Relaxed point defects in SrSc2O4 (Cmcm)

Each is one defect in a periodic cell, named by the atoms that it adds and removes. Nearby atoms may have rearranged, and its site needn't be the most stable one. Unless it was free, the lattice is the bulk crystal's, which may come from another functional.

One O vacancy (O39Sc20Sr10), loosely relaxed in r2SCAN:
69
Lattice="-7.9484 -5.2233 0 7.9484 -5.2233 0 0 0 10.5999" pbc="T T T"
Sc -3.165 -6.622 0.746
Sc 0.002 -6.646 0.741
Sc 3.171 -6.622 0.747
Sc -1.631 -1.432 0.773
Sc 1.63 -1.431 0.773
O -1.592 -7.968 1.098
O 1.597 -7.97 1.098
O -3.19 -2.758 1.113
O 3.194 -2.755 1.112
O 0.002 -2.731 1.109
O -3.179 -5.891 2.649
O 0.003 -5.901 2.646
O 3.183 -5.89 2.65
Sr 4.777 -4.051 2.637
Sr -4.771 -4.049 2.637
Sr 0.003 -9.273 2.653
O -6.355 -5.892 2.659
O 6.36 -5.892 2.659
Sr -1.586 -4.063 2.661
Sr 1.589 -4.062 2.662
O -1.591 -7.97 4.188
O 1.595 -7.97 4.188
O -3.177 -2.751 4.188
O 0.002 -2.752 4.193
O 3.182 -2.751 4.188
Sc -3.18 -6.634 4.549
Sc 0.002 -6.636 4.55
Sc 3.186 -6.635 4.549
Sc -1.587 -1.408 4.551
Sc 1.593 -1.408 4.552
O -4.768 -5.224 5.298
O -1.585 -5.225 5.298
O 1.59 -5.225 5.297
O 4.773 -5.224 5.297
O 0.003 -0.001 5.298
Sc -1.588 -9.042 6.043
Sc 1.592 -9.041 6.044
Sc -3.181 -3.814 6.045
Sc 0.002 -3.815 6.046
Sc 3.185 -3.815 6.046
O -3.177 -7.698 6.407
O 0.002 -7.697 6.403
O 3.182 -7.698 6.408
O -1.59 -2.48 6.407
O 1.595 -2.48 6.407
Sr -1.584 -6.385 7.932
Sr 1.588 -6.385 7.933
O -6.356 -4.557 7.938
O -3.179 -4.558 7.947
O 3.183 -4.559 7.946
O 6.36 -4.557 7.938
Sr 0.002 -1.176 7.942
Sr -4.772 -6.399 7.956
Sr 4.777 -6.4 7.957
O 0.002 -4.547 7.951
O -3.189 -7.693 9.482
O 0.002 -7.717 9.487
O 3.193 -7.693 9.483
O -1.592 -2.479 9.497
O 1.597 -2.48 9.498
Sc -1.625 -9.016 9.822
Sc 1.632 -9.019 9.824
Sc 3.172 -3.826 9.848
Sc -3.164 -3.828 9.851
Sc 0.004 -3.802 9.856
O -4.74 -5.223 10.597
O -1.582 -5.224 10.598
O 1.588 -5.226 10.598
O 4.742 -5.227 10.598

One O vacancy (O39Sc20Sr10, charge +2), relaxed in HSE06:
69
Lattice="-7.9484 -5.2233 0 7.9484 -5.2233 0 0 0 10.5999" pbc="T T T"
O -4.77 -5.212 0.012
O -1.549 -5.235 0.016
O 1.55 -5.236 0.018
O 4.771 -5.212 0.012
Sc 0.002 -6.723 0.444
Sc -1.584 -1.398 0.73
Sc 1.588 -1.398 0.73
Sc -3.163 -6.625 0.757
Sc 3.167 -6.625 0.756
O -1.526 -7.925 1.097
O 1.528 -7.926 1.097
O 0.001 -2.757 1.113
O -3.192 -2.733 1.115
O 3.194 -2.733 1.115
Sr 0.001 -9.302 2.648
O -6.349 -5.921 2.648
O 6.352 -5.921 2.648
O -3.074 -5.848 2.648
O 3.077 -5.848 2.648
Sr -4.79 -4.077 2.648
Sr 4.792 -4.078 2.648
Sr 1.643 -3.914 2.649
Sr -1.64 -3.914 2.651
O -1.526 -7.925 4.2
O 1.528 -7.926 4.2
O 0.001 -2.757 4.183
O -3.193 -2.733 4.181
O 3.195 -2.733 4.181
Sc -3.163 -6.625 4.539
Sc 3.166 -6.625 4.539
Sc -1.585 -1.399 4.567
Sc 1.588 -1.399 4.566
Sc 0.002 -6.721 4.851
O -4.769 -5.212 5.285
O -1.548 -5.235 5.28
O 1.552 -5.236 5.281
O 4.772 -5.212 5.285
O 0.001 0 5.301
Sc -3.18 -3.795 6.047
Sc 3.181 -3.796 6.047
Sc -1.628 -9.083 6.064
Sc 1.63 -9.083 6.063
Sc 0.001 -3.797 6.051
O -3.165 -7.702 6.386
O 3.168 -7.702 6.386
O -1.593 -2.476 6.398
O 1.596 -2.476 6.398
O 0.001 -7.732 6.492
Sr -4.763 -6.407 7.948
Sr 1.625 -6.371 7.949
Sr 4.764 -6.408 7.949
O -6.346 -4.574 7.949
O 0.001 -4.57 7.947
O 6.348 -4.574 7.949
O -3.191 -4.539 7.947
O 3.192 -4.539 7.948
Sr 0.001 -1.174 7.948
Sr -1.622 -6.371 7.95
O 0.002 -7.733 9.404
O -3.167 -7.703 9.51
O 3.169 -7.703 9.51
O -1.593 -2.477 9.499
O 1.595 -2.477 9.499
Sc -1.628 -9.082 9.834
Sc 1.631 -9.081 9.833
Sc -3.178 -3.797 9.849
Sc 0.001 -3.799 9.844
Sc 3.181 -3.796 9.849
O 0.001 0 10.595

One O vacancy (O39Sc20Sr10, charge +1, atomic moments summing to 0.3 μB), relaxed in HSE06:
69
Lattice="-7.9484 -5.2233 0 7.9484 -5.2233 0 0 0 10.5999" pbc="T T T"
O -4.771 -5.216 0.003
O 4.773 -5.216 0.003
Sc 0.002 -6.68 0.578
Sc -1.585 -1.405 0.744
Sc 1.589 -1.405 0.744
Sc -3.174 -6.629 0.751
Sc 3.178 -6.629 0.751
O -1.557 -7.943 1.096
O 1.559 -7.943 1.096
O -3.182 -2.741 1.109
O 0.001 -2.747 1.107
O 3.184 -2.741 1.109
Sr 0.002 -9.282 2.648
O -6.353 -5.897 2.648
O -3.132 -5.87 2.648
O 3.135 -5.871 2.648
O 6.356 -5.897 2.648
Sr -4.776 -4.062 2.648
Sr 4.779 -4.063 2.648
Sr -1.602 -4.005 2.648
Sr 1.604 -4.004 2.648
O -1.557 -7.943 4.201
O 1.559 -7.944 4.201
O -3.182 -2.742 4.188
O 0.001 -2.748 4.189
O 3.184 -2.742 4.188
Sc -3.175 -6.629 4.545
Sc 3.178 -6.629 4.546
Sc -1.586 -1.405 4.553
Sc 1.589 -1.405 4.552
Sc 0.002 -6.679 4.718
O 0.001 -10.443 5.301
O -4.771 -5.215 5.293
O -1.571 -5.233 5.3
O 1.574 -5.234 5.3
O 4.773 -5.215 5.293
Sc -3.177 -3.803 6.048
Sc 3.179 -3.803 6.048
Sc -1.61 -9.058 6.055
Sc 1.612 -9.058 6.055
Sc 0.001 -3.801 6.05
O -3.174 -7.7 6.394
O 0.001 -7.705 6.439
O 3.176 -7.701 6.394
O -1.59 -2.474 6.399
O 1.593 -2.474 6.399
Sr -4.766 -6.396 7.948
Sr -1.607 -6.377 7.948
Sr 1.609 -6.377 7.948
Sr 4.768 -6.397 7.948
O -6.354 -4.56 7.948
O 0.001 -4.56 7.948
O 6.356 -4.56 7.948
O -3.187 -4.546 7.949
O 3.189 -4.546 7.948
Sr 0.001 -1.168 7.948
O -3.174 -7.701 9.502
O 0.001 -7.706 9.457
O 3.176 -7.701 9.502
O -1.59 -2.475 9.498
O 1.593 -2.475 9.497
Sc -1.61 -9.058 9.841
Sc 1.612 -9.058 9.841
Sc -3.176 -3.803 9.849
Sc 0.001 -3.801 9.846
Sc 3.179 -3.803 9.848
O 0.001 -10.443 10.595
O -1.571 -5.233 10.597
O 1.574 -5.233 10.597

One O vacancy (O39Sc20Sr10), relaxed in HSE06:
69
Lattice="-7.9484 -5.2233 0 7.9484 -5.2233 0 0 0 10.5999" pbc="T T T"
Sc 0.002 -6.656 0.688
Sc -3.176 -6.636 0.746
Sc 3.178 -6.636 0.746
Sc -1.588 -1.411 0.75
Sc 1.59 -1.41 0.75
O -1.583 -7.967 1.092
O 1.584 -7.966 1.092
O -3.18 -2.746 1.102
O 0.001 -2.741 1.106
O 3.182 -2.746 1.103
O -6.357 -5.885 2.649
O -3.174 -5.888 2.65
O 3.176 -5.889 2.65
O 6.359 -5.886 2.649
Sr -4.77 -4.055 2.649
Sr -1.589 -4.059 2.648
Sr 1.589 -4.058 2.648
Sr 4.771 -4.056 2.649
Sr 0.001 -9.26 2.65
O -1.584 -7.967 4.207
O 1.585 -7.966 4.207
O -3.179 -2.747 4.196
O 0.001 -2.743 4.193
O 3.181 -2.747 4.196
Sc -1.588 -1.411 4.548
Sc 1.59 -1.411 4.548
Sc 0.001 -6.654 4.612
Sc -3.175 -6.637 4.552
Sc 3.178 -6.636 4.553
O -4.77 -5.223 5.301
O -1.592 -5.237 5.318
O 1.594 -5.237 5.317
O 4.771 -5.223 5.301
O 0.001 -0.001 5.303
Sc -3.178 -3.814 6.048
Sc 0.001 -3.811 6.042
Sc 3.18 -3.814 6.048
Sc -1.594 -9.048 6.055
Sc 1.596 -9.048 6.054
O -3.177 -7.703 6.405
O 0.001 -7.715 6.428
O 3.179 -7.704 6.405
O -1.589 -2.48 6.402
O 1.591 -2.48 6.402
Sr -1.595 -6.383 7.949
Sr 1.596 -6.384 7.949
O -6.354 -4.57 7.95
O -3.185 -4.553 7.95
O 0.001 -4.553 7.95
O 3.187 -4.554 7.95
O 6.356 -4.57 7.95
Sr 0.001 -1.176 7.949
Sr -4.767 -6.398 7.95
Sr 4.768 -6.399 7.95
O -3.177 -7.704 9.495
O 0.001 -7.714 9.471
O 3.178 -7.704 9.495
O -1.588 -2.481 9.498
O 1.59 -2.481 9.498
Sc -1.595 -9.047 9.844
Sc 1.596 -9.047 9.844
Sc -3.178 -3.814 9.852
Sc 0.001 -3.811 9.858
Sc 3.179 -3.814 9.852
O -4.77 -5.224 10.598
O -1.594 -5.235 10.584
O 1.595 -5.236 10.584
O 4.771 -5.224 10.598
O 0.001 -0.001 10.596

N in place of one O atom (NO39Sc20Sr10, charge +1, atomic moments summing to 1.4 μB), loosely relaxed in r2SCAN:
70
Lattice="-7.9484 -5.2233 0 7.9484 -5.2233 0 0 0 10.5999" pbc="T T T"
O -4.765 -5.219 0.008
O 4.77 -5.219 0.008
Sc 0.003 -6.662 0.507
Sc -3.173 -6.629 0.745
Sc 3.179 -6.628 0.745
Sc -1.584 -1.396 0.742
Sc 1.589 -1.396 0.742
O -1.559 -7.948 1.085
O 1.564 -7.949 1.085
O 0.002 -2.755 1.11
O -3.181 -2.743 1.115
O 3.185 -2.742 1.115
Sr 0.003 -9.25 2.647
N 0.001 -6.035 2.645
O -6.358 -5.893 2.647
O -3.112 -5.866 2.646
O 3.118 -5.867 2.646
O 6.363 -5.893 2.647
Sr -4.777 -4.058 2.647
Sr 4.782 -4.058 2.647
Sr -1.614 -3.969 2.648
Sr 1.619 -3.97 2.647
O -1.558 -7.946 4.206
O 1.563 -7.946 4.207
O 0.002 -2.755 4.185
O -3.18 -2.742 4.179
O 3.185 -2.742 4.179
Sc -3.173 -6.628 4.548
Sc 3.179 -6.628 4.548
Sc -1.584 -1.395 4.552
Sc 1.589 -1.395 4.551
Sc 0.003 -6.661 4.786
O -4.765 -5.218 5.284
O -1.574 -5.227 5.327
O 1.579 -5.228 5.325
O 4.77 -5.218 5.284
O 0.002 -0.002 5.305
Sc -3.176 -3.809 6.048
Sc 3.18 -3.809 6.049
Sc -1.607 -9.063 6.063
Sc 1.611 -9.063 6.062
Sc 0.002 -3.789 6.065
O -3.175 -7.698 6.397
O 3.18 -7.699 6.397
O -1.591 -2.468 6.403
O 1.597 -2.468 6.403
O 0.002 -7.74 6.488
Sr -4.76 -6.408 7.946
Sr -1.612 -6.378 7.945
Sr 1.617 -6.379 7.946
Sr 4.765 -6.409 7.946
O -6.342 -4.578 7.945
O 0.003 -4.558 7.947
O 6.346 -4.578 7.946
O -3.189 -4.54 7.947
O 3.194 -4.541 7.947
Sr 0.002 -1.171 7.947
O 0.003 -7.741 9.405
O -3.174 -7.699 9.495
O 3.18 -7.699 9.495
O -1.591 -2.469 9.491
O 1.597 -2.469 9.491
Sc -1.606 -9.063 9.83
Sc 1.611 -9.063 9.83
Sc -3.176 -3.808 9.844
Sc 0.002 -3.79 9.829
Sc 3.182 -3.808 9.844
O -1.573 -5.229 10.567
O 1.579 -5.229 10.568
O 0.002 -0.004 10.586

N in place of one O atom (NO39Sc20Sr10, charge +3), loosely relaxed in r2SCAN:
70
Lattice="-7.9484 -5.2233 0 7.9484 -5.2233 0 0 0 10.5999" pbc="T T T"
Sc -0.001 -6.555 0.743
Sc -1.586 -1.399 0.718
Sc 1.579 -1.401 0.718
Sc -3.213 -6.6 0.758
Sc 3.207 -6.603 0.758
O -3.187 -2.73 1.074
O -0.003 -2.727 1.064
O 3.181 -2.731 1.072
O -1.602 -7.937 1.15
O 1.596 -7.938 1.151
Sr -0.004 -9.316 2.643
O -6.344 -5.906 2.626
O 6.336 -5.904 2.625
O -0.003 -5.787 2.624
Sr -4.761 -4.057 2.623
Sr 4.755 -4.053 2.626
Sr -1.619 -4.002 2.58
Sr 1.61 -4.001 2.584
O -3.171 -5.895 2.664
O 3.164 -5.892 2.663
O -1.498 -7.94 4.238
O 1.492 -7.943 4.238
O -3.205 -2.781 4.187
O -0.006 -2.814 4.169
O 3.194 -2.78 4.187
Sc -0.001 -6.485 4.385
Sc -3.199 -6.635 4.549
Sc 3.186 -6.635 4.547
Sc -1.572 -1.486 4.485
Sc 1.564 -1.486 4.487
O -0.007 -0.072 5.183
O -4.784 -5.261 5.298
O -1.561 -5.276 5.339
O 1.554 -5.273 5.342
O 4.776 -5.257 5.302
Sc -1.695 -9.147 5.82
Sc 1.68 -9.149 5.824
Sc -3.149 -3.825 6.046
Sc 3.137 -3.82 6.049
Sc -0.005 -3.855 6.061
O -3.162 -7.752 6.385
O 3.153 -7.753 6.385
O -1.591 -2.477 6.406
O 1.578 -2.476 6.408
N 0.02 -8.651 7.309
O 1.175 -9.371 7.844
O -1.155 -9.331 7.829
Sr -4.767 -6.419 7.934
Sr 4.75 -6.435 7.942
O -3.236 -4.573 7.939
O -0.004 -4.585 7.946
O 3.235 -4.575 7.938
Sr -0.008 -1.243 7.921
Sr -1.603 -6.417 7.981
Sr 1.596 -6.415 7.99
O -1.59 -2.449 9.443
O 1.586 -2.447 9.441
O -3.169 -7.684 9.485
O 3.164 -7.687 9.486
O -0.003 -7.636 9.621
Sc -3.181 -3.808 9.836
Sc 0 -3.811 9.834
Sc 3.178 -3.808 9.833
Sc -1.588 -8.951 10.003
Sc 1.587 -8.954 10.002
O -0.005 -10.4 10.589
O -4.809 -5.192 10.563
O -1.607 -5.196 10.593
O 1.601 -5.197 10.594
O 4.803 -5.19 10.563

N in place of one O atom (NO39Sc20Sr10, atomic moments summing to 0.6 μB), loosely relaxed in r2SCAN:
70
Lattice="-7.9484 -5.2233 0 7.9484 -5.2233 0 0 0 10.5999" pbc="T T T"
O -4.734 -5.223 -0.001
O -1.582 -5.225 0.002
O 1.591 -5.226 0.002
O 4.742 -5.226 0.001
N 0.005 -0.003 0.001
Sc -3.175 -6.632 0.744
Sc 0.005 -6.636 0.739
Sc 3.185 -6.631 0.743
Sc -1.606 -1.434 0.776
Sc 1.613 -1.438 0.778
O -1.577 -7.984 1.101
O 1.585 -7.984 1.102
O -3.193 -2.771 1.114
O 0.006 -2.776 1.123
O 3.204 -2.772 1.116
Sr -4.764 -4.054 2.646
Sr 4.775 -4.053 2.647
Sr 0.004 -9.248 2.692
O -6.365 -5.879 2.653
O -3.178 -5.902 2.652
O 0.005 -5.91 2.655
O 3.188 -5.902 2.652
O 6.375 -5.879 2.652
Sr -1.585 -4.069 2.655
Sr 1.596 -4.07 2.657
O -1.586 -7.971 4.199
O 1.595 -7.971 4.198
O -3.173 -2.75 4.188
O 0.004 -2.75 4.188
O 3.183 -2.75 4.189
Sc -1.586 -1.411 4.548
Sc 1.595 -1.411 4.55
Sc -3.179 -6.634 4.553
Sc 0.005 -6.627 4.562
Sc 3.189 -6.634 4.552
O -7.944 -5.225 5.299
O -4.767 -5.225 5.301
O -1.583 -5.225 5.301
O 1.594 -5.225 5.3
O 4.775 -5.225 5.301
Sc -3.179 -3.817 6.046
Sc 0.005 -3.822 6.039
Sc 3.189 -3.816 6.049
Sc -1.586 -9.039 6.051
Sc 1.594 -9.038 6.051
O -3.173 -7.7 6.411
O 0.004 -7.7 6.412
O 3.183 -7.701 6.411
O -1.586 -2.479 6.4
O 1.596 -2.48 6.402
Sr -1.587 -6.38 7.945
Sr 1.595 -6.384 7.947
O -6.365 -4.571 7.947
O 3.188 -4.55 7.948
O 6.374 -4.571 7.948
O -3.179 -4.549 7.946
O 0.005 -4.542 7.945
Sr 0.005 -1.203 7.906
Sr -4.765 -6.398 7.952
Sr 4.775 -6.397 7.951
O -3.194 -7.68 9.484
O 0.004 -7.675 9.477
O 3.206 -7.68 9.484
O -1.575 -2.466 9.499
O 1.585 -2.468 9.499
Sc -1.601 -9.015 9.823
Sc 1.618 -9.017 9.824
Sc -3.173 -3.82 9.854
Sc 0.005 -3.817 9.859
Sc 3.187 -3.819 9.856

N in place of one O atom (NO39Sc20Sr10, charge +2, atomic moments summing to 0.7 μB), loosely relaxed in r2SCAN:
70
Lattice="-7.9484 -5.2233 0 7.9484 -5.2233 0 0 0 10.5999" pbc="T T T"
O -1.547 -5.216 0.045
O 4.725 -5.221 0.049
Sc 0.033 -6.675 0.601
Sc 3.138 -6.688 0.61
Sc -3.159 -6.615 0.736
Sc -1.616 -1.391 0.741
Sc 1.589 -1.357 0.682
O 1.591 -8.044 1.036
O -1.541 -7.941 1.13
O -3.231 -2.719 1.134
O -0.03 -2.723 1.096
O 3.208 -2.724 1.096
Sr 0.017 -9.315 2.649
O -6.359 -5.982 2.649
O -3.089 -5.881 2.649
O 6.271 -5.874 2.649
Sr -4.783 -4.096 2.65
Sr -1.589 -4.008 2.65
Sr 4.766 -4.004 2.649
Sr 1.594 -3.659 2.647
N 0.914 -6.077 2.65
O 2.307 -6.016 2.651
O -1.541 -7.942 4.168
O -3.23 -2.719 4.165
O -0.029 -2.724 4.201
O 3.208 -2.725 4.201
O 1.592 -8.045 4.262
Sc -3.158 -6.615 4.562
Sc -1.615 -1.391 4.557
Sc 1.59 -1.357 4.615
Sc 0.034 -6.676 4.698
Sc 3.138 -6.688 4.688
O 4.725 -5.221 5.249
O -4.761 -5.227 5.307
O -1.547 -5.217 5.254
O -0.005 -0.003 5.31
O 1.599 -5.256 5.417
Sc 1.584 -9.075 6.097
Sc -1.6 -9.048 6.059
Sc -3.17 -3.826 6.056
Sc 0 -3.801 6.054
Sc 3.181 -3.807 6.053
O -3.147 -7.696 6.394
O 0.004 -7.712 6.449
O 3.179 -7.699 6.435
O -1.62 -2.474 6.393
O 1.59 -2.471 6.405
Sr -4.745 -6.424 7.948
Sr -1.597 -6.392 7.947
Sr 4.775 -6.394 7.948
Sr 1.59 -6.327 7.948
O -6.354 -4.626 7.949
O 6.357 -4.556 7.949
O -3.18 -4.549 7.949
O -0.036 -4.522 7.949
O 3.217 -4.523 7.949
Sr -0.021 -1.197 7.948
O 0.004 -7.711 9.449
O -3.147 -7.695 9.503
O 3.178 -7.698 9.463
O -1.621 -2.473 9.504
O 1.59 -2.47 9.492
Sc 1.584 -9.074 9.8
Sc -1.6 -9.047 9.838
Sc -3.17 -3.825 9.841
Sc 0 -3.8 9.843
Sc 3.181 -3.805 9.844
O 1.599 -5.254 10.482
O -4.762 -5.226 10.591
O 7.943 -5.226 10.587

N in place of one O atom (NO79Sc40Sr20, charge -1), relaxed in r2SCAN:
140
Lattice="-11.1278 -5.2233 0 -6.3587 0 10.5999 -9.5381 10.4466 0" pbc="T T T"
O -12.717 0.01 0.004
O -9.536 0.011 0.005
O -6.363 0.008 0.003
O -3.209 0.001 0.001
N 0.001 0 0
O -17.456 5.223 -0.001
O -4.769 5.224 0
Sc -14.309 -1.411 0.742
Sc -11.126 -1.406 0.749
Sc -7.941 -1.411 0.742
Sc -4.751 -1.414 0.747
Sc -19.119 3.842 0.726
Sc -15.914 3.813 0.746
Sc -12.725 3.817 0.744
Sc -9.541 3.818 0.747
Sc -6.36 3.817 0.746
Sc -11.083 9.065 0.725
O -12.726 -2.724 1.118
O -9.528 -2.724 1.118
O -17.464 2.457 1.109
O -14.304 2.472 1.111
O -11.128 2.476 1.111
O -7.95 2.477 1.113
O -4.773 2.476 1.116
O -15.895 7.695 1.117
O -12.739 7.679 1.109
O -9.537 7.668 1.111
Sr -11.126 -4.084 2.607
Sr -15.895 1.176 2.649
Sr -12.718 1.174 2.647
Sr -9.535 1.171 2.647
Sr -6.355 1.168 2.645
Sr -3.174 1.164 2.645
O -9.539 4.564 2.648
O -6.36 4.559 2.648
Sr -17.489 6.39 2.647
Sr -14.31 6.394 2.649
Sr -11.133 6.412 2.638
Sr -7.944 6.413 2.64
O -14.308 -0.662 2.651
O -11.128 -0.658 2.653
O -7.945 -0.665 2.655
O -4.769 -0.672 2.655
O -19.057 4.533 2.67
O -15.894 4.549 2.657
O -12.716 4.554 2.65
O -11.142 9.757 2.668
O -12.717 -2.753 4.182
O -9.535 -2.753 4.185
O -15.895 -2.745 4.181
O -20.665 2.472 4.196
O -17.483 2.472 4.199
O -14.307 2.477 4.192
O -11.129 2.478 4.184
O -7.95 2.481 4.18
O -15.897 7.698 4.192
O -12.723 7.694 4.196
Sc -14.305 -1.408 4.546
Sc -11.127 -1.421 4.54
Sc -7.947 -1.41 4.549
Sc -9.538 3.821 4.548
Sc -6.359 3.816 4.547
Sc -19.076 3.817 4.559
Sc -15.898 3.819 4.559
Sc -12.716 3.816 4.552
Sc -14.308 9.04 4.555
Sc -11.129 9.036 4.555
O -15.896 0.001 5.297
O -12.717 0.001 5.296
O -9.541 -0.001 5.291
O -6.358 0.005 5.29
O -3.179 0 5.3
O -20.665 5.219 5.31
O -17.483 5.225 5.31
O -14.306 5.223 5.304
O -11.127 5.223 5.302
O -7.948 5.224 5.3
Sc -15.894 -3.812 6.045
Sc -12.715 -3.816 6.044
Sc -14.307 1.407 6.048
Sc -11.125 1.405 6.042
Sc -7.947 1.407 6.041
Sc -20.665 1.409 6.053
Sc -17.485 1.403 6.052
Sc -19.076 6.634 6.05
Sc -15.896 6.645 6.06
Sc -12.718 6.632 6.054
O -14.3 -2.47 6.404
O -11.126 -2.474 6.408
O -19.074 2.743 6.42
O -15.895 2.746 6.416
O -12.716 2.747 6.409
O -9.541 2.751 6.401
O -6.358 2.752 6.404
O -17.488 7.977 6.415
O -14.306 7.977 6.418
O -11.128 7.969 6.419
O -15.881 -4.533 7.932
O -14.307 0.67 7.95
O -11.13 0.675 7.944
O -7.966 0.691 7.93
O -22.254 5.896 7.944
O -19.079 5.889 7.945
O -15.896 5.882 7.947
O -12.715 5.886 7.949
Sr -19.079 -1.189 7.96
Sr -15.89 -1.188 7.963
Sr -12.713 -1.17 7.951
Sr -9.534 -1.165 7.953
O -20.663 0.665 7.952
O -17.484 0.66 7.952
Sr -14.305 4.049 7.953
Sr -11.128 4.048 7.951
Sr -23.849 4.06 7.955
Sr -20.669 4.055 7.955
Sr -17.488 4.053 7.953
Sr -15.897 9.307 7.993
O -14.284 -2.455 9.491
O -11.128 -2.471 9.483
O -17.486 -2.444 9.489
O -22.25 2.747 9.484
O -19.074 2.747 9.488
O -15.896 2.748 9.489
O -12.72 2.752 9.489
O -9.56 2.767 9.491
O -17.495 7.948 9.482
O -14.297 7.948 9.482
Sc -15.94 -3.841 9.875
Sc -20.663 1.407 9.854
Sc -17.482 1.406 9.853
Sc -14.298 1.407 9.856
Sc -11.109 1.411 9.854
Sc -7.904 1.382 9.874
Sc -22.271 6.638 9.853
Sc -19.082 6.635 9.858
Sc -15.896 6.63 9.851
Sc -12.714 6.635 9.858
O -20.66 5.216 10.597
O -17.487 5.213 10.595
O -14.306 5.214 10.596
